Relaxed structures from a DFT study of amorphous W48Si12N40; melt-quenched

They can include metastable forms, forms that only their symmetry keeps from distorting, and reference structures, such as a clean host or a free molecule. Many lattices were held, and may come from another functional. Learned potentials proposed many of the starting structures, and made any amorphous part.

A cell of the glass (56 N, 17 Si and 67 W atoms), relaxed in PBEsol with its volume free:
140
Lattice="12.0412 0 0 0 12.0412 0 0 0 12.0412" pbc="T T T"
N 6.243 3.872 0.078
W 4.117 3.966 0.234
W 10.391 11.276 0.248
N 10.19 1.25 0.349
W 1.353 8.375 0.421
N 8.36 11.405 0.432
N 0.308 3.103 0.529
W 3.835 0.999 0.551
N 10.466 5.373 0.744
W 0.593 5.583 0.665
W 10.485 3.139 0.834
W 7.616 7.066 0.788
Si 5.231 7.345 0.883
N 1.993 0.402 0.974
N 2.672 9.861 0.962
N 2.519 5.051 1.089
W 0.004 1.031 1.299
W 11.063 8.976 1.427
Si 5.74 10.249 1.522
N 5.287 11.993 1.474
W 8.272 9.734 1.63
N 9.352 7.917 1.714
W 8.91 0.902 1.919
W 6.592 4.297 1.963
W 1.165 10.742 2.015
N 7.882 2.722 2.073
N 8.066 5.574 2.056
Si 4.083 2.678 2.259
Si 9.772 5.563 2.376
W 6.274 1.437 2.516
W 3.233 8.459 2.468
W 3.842 5.678 2.623
N 0.336 5.878 2.683
Si 0.871 7.519 2.726
N 10.433 3.926 2.913
W 10.478 11.14 3.099
N 0.286 0.16 3.167
W 6.288 6.853 3.191
N 7.547 8.879 3.408
W 11.291 1.939 3.521
Si 12.022 4.564 3.644
N 5.586 4.957 3.587
N 2.098 9.84 3.569
N 3.386 1.961 3.73
N 0.849 3.12 3.72
W 9.553 8.415 3.706
N 4.426 7.453 3.789
W 8.666 2.972 3.919
N 9.764 6.455 3.86
W 7.535 11.049 3.899
N 5.91 0.203 4.055
N 3.082 5.162 4.389
W 4.689 3.38 4.537
W 0.15 9.338 4.476
W 4.137 0.381 5.044
W 9.346 0.807 4.956
W 1.925 2.118 5.043
W 6.995 4.877 5.097
N 11.647 5.102 5.199
N 6.875 6.872 5.177
W 3.009 7.086 5.169
N 2.119 0.068 5.273
W 0.026 12.003 5.289
W 6.545 1.741 5.406
Si 10.082 5.739 5.407
N 10.631 8.271 5.384
N 8.943 4.411 5.456
W 7.328 8.801 5.457
N 1.411 8.158 5.63
Si 5.194 10.161 5.641
W 2.418 10.104 5.719
W 9.89 10.212 5.76
N 1.48 3.547 6.337
W 3.183 4.647 6.294
Si 7.702 11.718 6.43
W 8.55 2.852 6.728
W 0.523 5.263 6.899
W 11.848 8.01 6.92
Si 4.026 2.244 6.985
Si 4.134 8.334 6.985
W 5.779 4.051 7.124
W 6.174 6.764 7.084
N 8.378 9.416 7.073
N 10.27 6.258 7.154
W 2.289 0.442 7.348
N 0.157 0.539 7.301
W 5.278 12.028 7.411
W 10.13 0.438 7.592
N 4.441 5.529 7.65
W 0.248 10.482 7.632
W 8.68 7.542 7.669
W 6.388 9.573 7.997
Si 6.649 1.947 8.079
N 11.726 4.008 8.127
N 0.77 6.722 8.234
W 1.584 3.18 8.334
N 8.906 4.137 8.509
Si 10.411 5.031 8.522
W 2.746 6.417 8.527
W 3.095 10.016 8.473
Si 7.497 5.257 8.585
W 9.663 9.992 8.572
N 11.37 8.895 8.694
N 3.686 11.917 8.735
Si 7.685 11.915 8.83
N 10.634 1.461 9.331
W 4.065 4.153 9.26
W 0.453 0.642 9.406
N 6.229 4.254 9.371
N 1.348 10.672 9.423
W 8.955 2.273 9.508
N 2.051 4.744 9.512
W 4.916 7.975 9.541
W 3.249 1.503 9.888
W 7.453 7.583 9.901
N 10.629 5.907 9.98
W 5.105 10.981 10.001
N 4.146 6.124 10.067
N 1.329 2.206 10.226
Si 2.309 8.393 10.15
W 0.387 6.762 10.426
W 11.847 9.725 10.499
N 9.882 10.391 10.494
W 5.877 2.614 10.652
W 7.834 10.215 10.679
N 4.966 0.834 10.853
N 7.707 1.664 10.895
N 9.628 3.508 11.128
W 5.895 5.628 11.059
N 8.018 5.92 11.147
N 0.018 11.732 11.147
Si 9.626 5.237 11.229
W 1.749 3.856 11.256
W 2.032 11.1 11.407
N 11.471 8.075 11.608
N 7.962 8.592 11.664
N 5.993 10.393 11.705
W 3.188 6.5 11.845
W 4.161 9.312 11.767
W 6.687 0.39 11.952

A cell of the glass (56 N, 17 Si and 67 W atoms), relaxed in PBEsol with its volume free:
140
Lattice="12.0252 0 0 0 12.0252 0 0 0 12.0252" pbc="T T T"
W 11.654 8.08 0.032
N 9.562 5.688 0.169
W 2.813 8.849 0.402
N 0.78 9.596 0.524
N 4.616 6.011 0.585
Si 6.312 6.418 0.559
N 3.424 0.324 0.682
W 7.91 4.491 0.71
Si 4.849 11.416 0.681
Si 3.61 4.53 0.79
W 6.232 2.258 0.875
N 11.54 3.535 0.985
N 4.32 3.01 1.207
N 10 8.598 1.214
W 0.596 1.912 1.316
N 11.633 6.325 1.333
W 1.792 11.233 1.282
N 9.392 11.252 1.261
N 6.381 8.062 1.414
N 2.159 7.217 1.453
N 11.951 0.005 1.691
N 7.39 0.873 1.892
Si 9.925 5.959 1.885
Si 3.753 6.776 1.998
W 11.206 10.092 2.044
W 3.113 1.677 2.139
N 6.503 4.133 2.062
N 2.991 9.807 2.143
N 9.256 4.314 2.264
N 5.232 10.97 2.331
Si 0.793 6.955 2.433
N 3.48 5.081 2.507
Si 8.822 0.025 2.731
W 10.788 3.05 2.84
W 7.882 2.817 2.903
Si 7.453 8.263 2.95
N 9.55 1.569 3.006
N 12.019 8.419 2.98
W 4.707 8.825 3.001
W 4.991 3.637 3.187
W 9.933 8.003 3.243
W 6.049 0.475 3.476
W 3.517 11.266 3.547
W 0.93 0.28 3.584
Si 1.205 2.769 3.694
N 1.101 6.054 3.864
N 7.671 11.316 3.975
W 2.576 4.601 4.23
N 3.307 8.035 4.3
N 7.78 3.825 4.622
N 5.413 5.304 4.572
Si 5.737 7.059 4.595
W 0.26 9.62 4.563
W 9.255 10.106 4.641
N 1.887 10.718 4.585
Si 10.86 11.924 4.635
W 3.682 1.797 4.727
N 10.275 6.529 4.697
N 10.463 3.61 4.753
W 6.536 9.626 4.968
W 11.765 5.098 5.054
W 6.467 2.356 5.302
W 8.305 7.416 5.253
W 1.873 7.33 5.39
W 11.726 2.175 5.618
Si 4.77 11.503 5.691
N 8.243 1.513 5.938
W 7.077 5.191 5.903
W 4.028 8.986 5.979
W 2.167 0.015 6.144
W 9.106 3.233 6.071
W 4.604 4.157 6.108
N 2.812 5.2 6.079
W 7.305 11.816 6.054
W 10.923 7.701 6.202
W 2.107 3.148 6.534
N 0.209 3.967 6.714
Si 11.226 10.408 6.684
W 9.79 0.564 6.808
W 6.166 7.861 7.047
N 0.943 1.359 7.072
N 8.834 4.795 7.208
W 8.79 9.421 7.168
W 4.654 1.332 7.335
W 1.438 9.111 7.361
Si 0.732 6.493 7.515
W 3.213 6.506 7.625
W 5.958 10.507 7.832
W 8.515 6.576 8.013
N 9.991 7.951 8.006
N 6.271 2.23 8.069
W 10.821 4.369 8.108
W 5.575 5.658 8.198
W 3.388 10.975 8.157
W 7.418 3.719 8.427
N 2.154 3.552 8.542
W 0.14 11.907 8.479
N 10.506 0.987 8.571
W 2.345 1.563 8.637
Si 8.117 11.642 8.671
W 4.179 3.503 8.851
N 5.037 11.964 8.936
N 2.596 9.438 9.147
W 11.066 9.454 9.062
N 9.341 3.389 9.241
W 4.418 8.402 9.213
N 9.063 10.203 9.237
W 11.056 6.726 9.26
W 7.322 9.144 9.45
N 1.96 11.913 9.598
W 1.585 5.001 9.73
W 1.67 7.72 9.731
N 11.892 3.84 9.912
N 7.689 0.67 10.012
W 5.744 1.582 10.036
W 10.885 2.142 10.076
W 6.955 6.416 10.122
N 3.672 1.933 10.298
N 11.485 11.06 10.289
W 9.145 5.084 10.376
W 4.013 5.826 10.474
N 5.992 8.138 10.612
N 10.33 8.228 10.58
W 1.333 10.308 10.597
Si 6.01 4.084 10.706
N 0.407 6.506 10.832
W 8.228 2.574 10.861
N 3.424 7.698 10.897
W 2.2 1.006 11.288
N 0.325 1.543 11.352
N 2.575 4.692 11.457
N 7.471 10.095 11.531
W 9.525 9.738 11.623
N 9.641 1.414 11.662
W 11.435 4.969 11.704
N 5.892 0.466 11.865
N 4.587 9.908 11.939
W 7.944 0.066 11.954
Si 6.097 9.124 12.018
W 10.892 12.006 11.958

A cell of the glass (56 N, 17 Si and 67 W atoms), relaxed in PBEsol with its volume free:
140
Lattice="12.0179 0 0 0 12.0179 0 0 0 12.0179" pbc="T T T"
W 11.628 8.084 0.015
Si 6.097 9.115 0.018
N 9.501 5.693 0.106
W 2.8 8.848 0.434
N 0.769 9.596 0.55
N 4.624 6.008 0.61
Si 6.323 6.416 0.593
N 3.412 0.302 0.724
W 7.887 4.44 0.697
Si 3.601 4.538 0.821
Si 4.831 11.38 0.761
W 6.216 2.246 0.924
N 11.528 3.509 0.906
N 4.316 3.017 1.231
N 9.983 8.604 1.208
N 9.363 11.248 1.234
W 0.604 1.906 1.271
N 11.594 6.32 1.324
W 1.783 11.219 1.329
N 6.399 8.069 1.447
N 2.155 7.206 1.47
N 11.931 0.017 1.689
Si 9.861 5.985 1.822
N 7.363 0.862 1.953
Si 3.751 6.782 2.023
W 11.189 10.091 2.039
N 6.497 4.119 2.063
W 3.136 1.68 2.171
N 9.265 4.315 2.202
N 2.985 9.801 2.19
Si 0.772 6.946 2.425
N 5.25 10.949 2.401
N 3.48 5.089 2.534
Si 8.813 12.015 2.744
W 10.771 3.027 2.753
N 9.567 1.552 2.886
W 7.909 2.817 2.906
Si 7.452 8.327 3
N 12.005 8.418 2.976
W 4.701 8.827 3.05
W 4.996 3.667 3.23
W 9.938 7.988 3.232
W 5.977 0.53 3.523
W 0.927 0.301 3.586
Si 1.23 2.786 3.624
W 3.515 11.269 3.601
N 1.088 6.068 3.871
N 7.573 11.401 4.125
W 2.562 4.623 4.264
N 3.294 8.038 4.323
N 10.562 3.601 4.646
N 7.809 3.925 4.571
N 5.402 5.335 4.594
Si 5.724 7.095 4.635
W 0.28 9.617 4.552
W 9.156 10.114 4.56
Si 10.873 11.836 4.63
N 10.259 6.53 4.696
N 1.871 10.759 4.655
W 3.714 1.844 4.773
W 6.547 9.704 5.018
W 11.762 5.122 5.088
W 8.324 7.441 5.266
W 6.557 2.465 5.377
W 1.887 7.303 5.415
N 8.476 1.525 5.582
W 11.788 2.141 5.572
Si 4.752 11.493 5.758
W 7.088 5.232 5.906
W 9.183 3.276 5.959
W 4.027 8.965 6.021
N 2.799 5.22 6.115
W 7.304 0.013 6.185
W 2.216 0.105 6.166
W 4.612 4.198 6.159
W 10.928 7.686 6.216
W 2.107 3.183 6.574
N 0.198 3.947 6.712
Si 11.236 10.375 6.677
W 9.835 0.563 6.752
N 0.919 1.381 7.096
W 6.166 7.844 7.078
W 8.77 9.426 7.143
N 8.765 4.746 7.213
W 4.73 1.415 7.364
N 6.728 1.699 7.356
W 1.479 9.114 7.396
Si 0.75 6.538 7.554
W 3.24 6.493 7.678
W 5.931 10.463 7.856
W 10.744 4.38 8.049
W 8.518 6.564 7.996
N 9.967 7.959 7.995
W 7.344 3.453 8.16
W 5.611 5.584 8.227
W 3.375 11.023 8.182
N 10.507 0.967 8.54
W 0.155 11.872 8.477
N 2.108 3.557 8.579
Si 8.15 11.627 8.642
W 2.292 1.566 8.669
W 4.122 3.474 8.896
N 5.084 11.982 8.927
W 11.048 9.433 9.078
N 9.274 3.333 9.151
W 11.018 6.712 9.246
W 4.399 8.389 9.229
N 2.611 9.453 9.185
N 9.061 10.192 9.228
W 7.314 9.14 9.452
N 1.959 11.891 9.619
W 1.557 5.01 9.762
W 1.655 7.726 9.762
N 11.841 3.847 9.893
N 7.644 0.588 9.997
W 10.86 2.133 10.038
W 5.716 1.507 10.128
W 6.933 6.423 10.128
N 3.641 1.942 10.32
W 9.065 5.019 10.325
N 11.461 11.06 10.289
Si 6.054 4.053 10.548
W 4.029 5.838 10.492
N 5.984 8.145 10.621
N 10.279 8.204 10.572
W 1.313 10.292 10.616
W 8.133 2.53 10.739
N 0.37 6.504 10.828
N 3.413 7.696 10.924
W 2.206 0.982 11.307
N 0.319 1.519 11.304
N 2.583 4.704 11.466
N 7.457 10.091 11.524
N 9.603 1.423 11.611
W 9.51 9.752 11.601
W 11.368 4.973 11.665
W 10.866 0.005 11.941
N 5.857 0.438 11.927
W 7.917 0.07 11.952
N 4.579 9.886 11.991

A cell of the glass (56 N, 17 Si and 67 W atoms), relaxed in PBEsol with its volume free:
140
Lattice="12.0944 0 0 0 12.0944 0 0 0 12.0944" pbc="T T T"
Si 9.121 2.581 0.08
N 4.964 10.288 0.121
N 7.555 5.311 0.285
W 10.531 0.347 0.36
Si 1.468 7.756 0.493
N 7.017 11.851 0.507
N 4.785 1.989 0.759
Si 6.329 2.833 0.934
N 4.984 5.961 1.088
Si 1.34 0.159 1.177
N 11.092 4.507 1.187
N 0.064 6.915 1.246
W 3.227 10.516 1.229
N 11.884 11.036 1.165
N 9.472 9.517 1.286
W 7.681 8.426 1.381
N 1.855 9.015 1.645
W 8.126 0.937 1.717
W 1.691 2.662 1.667
N 8.997 3.098 1.83
W 10.394 7.724 1.806
W 5.805 10.754 1.909
W 3.836 0.859 2.114
W 11.139 2.583 2.058
W 6.832 5.893 2.073
N 8.663 6.876 2.195
N 10.117 0.688 2.262
N 2.366 4.377 2.408
W 9.617 4.989 2.493
W 0.483 5.267 2.477
W 3.549 5.948 2.51
N 4.532 9.443 2.646
W 10.347 10.561 2.669
W 0.953 10.396 2.865
N 5.471 0.276 3.02
N 11.442 8.925 3.124
N 7.043 9.374 3.086
W 7.341 3.132 3.273
N 1.73 6.775 3.348
W 2.876 8.459 3.313
N 2.84 2.002 3.398
N 7.829 5.082 3.639
N 5.304 5.948 3.577
W 0.963 1.088 3.693
W 5.457 7.969 3.746
N 8.243 1.395 3.84
N 9.239 10.944 4.142
N 11.783 11.607 4.076
N 5.582 2.997 4.172
Si 10.955 6.141 4.186
W 10.314 0.869 4.261
W 2.129 3.676 4.309
Si 7.781 10.079 4.526
W 0.451 8.186 4.638
N 2.127 9.712 4.576
W 6.318 1.052 4.714
W 11.534 3.579 4.662
W 6.266 4.951 5.037
W 2.809 6.396 5.162
W 9.01 4.89 5.278
N 6.658 11.116 5.262
N 1.697 0.561 5.472
N 8.351 8.753 5.541
W 0.91 10.807 5.505
N 4.571 0.725 5.66
W 8.67 2.332 5.68
W 4.379 2.731 5.739
N 5.749 8.14 5.708
N 3.184 4.507 5.795
N 11.568 9.486 5.883
N 7.441 6.03 6.204
N 1.151 6.717 6.159
N 7.158 1.225 6.483
W 0.791 2.03 6.518
W 11.334 6.118 6.58
Si 7.276 7.778 6.598
N 5.819 3.932 6.686
Si 4.307 7.709 6.69
W 9.856 9.147 6.714
W 3.128 0.289 6.784
W 1.418 4.546 6.911
Si 6.522 11.553 6.911
Si 10.51 1.181 6.984
N 9.502 5.262 7.226
N 1.854 10.809 7.319
W 4.225 5.117 7.412
W 10.68 3.647 7.522
N 10.674 7.715 7.637
W 7.731 4.282 7.668
N 9.784 10.775 7.661
W 1.987 7.116 7.981
Si 5.6 2.637 8.077
W 3.267 9.599 8.146
W 7.746 1.448 8.366
W 3.123 2.542 8.49
N 1.386 8.813 8.638
W 8.012 10.654 8.63
N 3.387 0.548 8.738
Si 0.464 0.829 8.722
Si 5.662 9.361 8.702
Si 0.856 10.597 8.821
W 9.738 6.295 8.932
N 8.82 3.199 8.973
Si 0.1 5.633 8.992
Si 6.618 5.96 9.033
W 5.172 11.718 9.074
W 0.67 3.201 9.206
W 7.666 8.16 9.231
W 4.438 7.112 9.307
W 10.546 11.531 9.324
W 11.718 8.204 9.418
W 2.459 5.031 9.723
W 10.205 1.982 9.781
N 9.686 8.128 9.843
W 5.086 4.183 9.995
Si 6.246 1.818 10.309
W 2.419 12.024 10.428
W 8.143 4.524 10.665
W 3.851 9.453 10.711
N 11.464 3.113 10.811
N 9.802 5.519 10.822
W 8.248 0.136 10.857
W 6.7 10.188 11.148
W 0.095 10.451 11.243
N 10.052 10.951 11.196
W 0.499 1.444 11.342
N 6.535 3.275 11.308
N 4.671 7.772 11.309
N 3.642 4.369 11.381
N 1.423 5.86 11.383
W 11.399 6.566 11.408
N 7.341 8.217 11.381
N 0.338 8.438 11.366
W 9.197 9.203 11.424
W 6.277 6.555 11.527
N 2.217 10.323 11.487
W 3.167 2.46 11.569
W 4.971 0.197 11.726
W 3.443 6.324 11.901
W 0.468 4.173 11.96
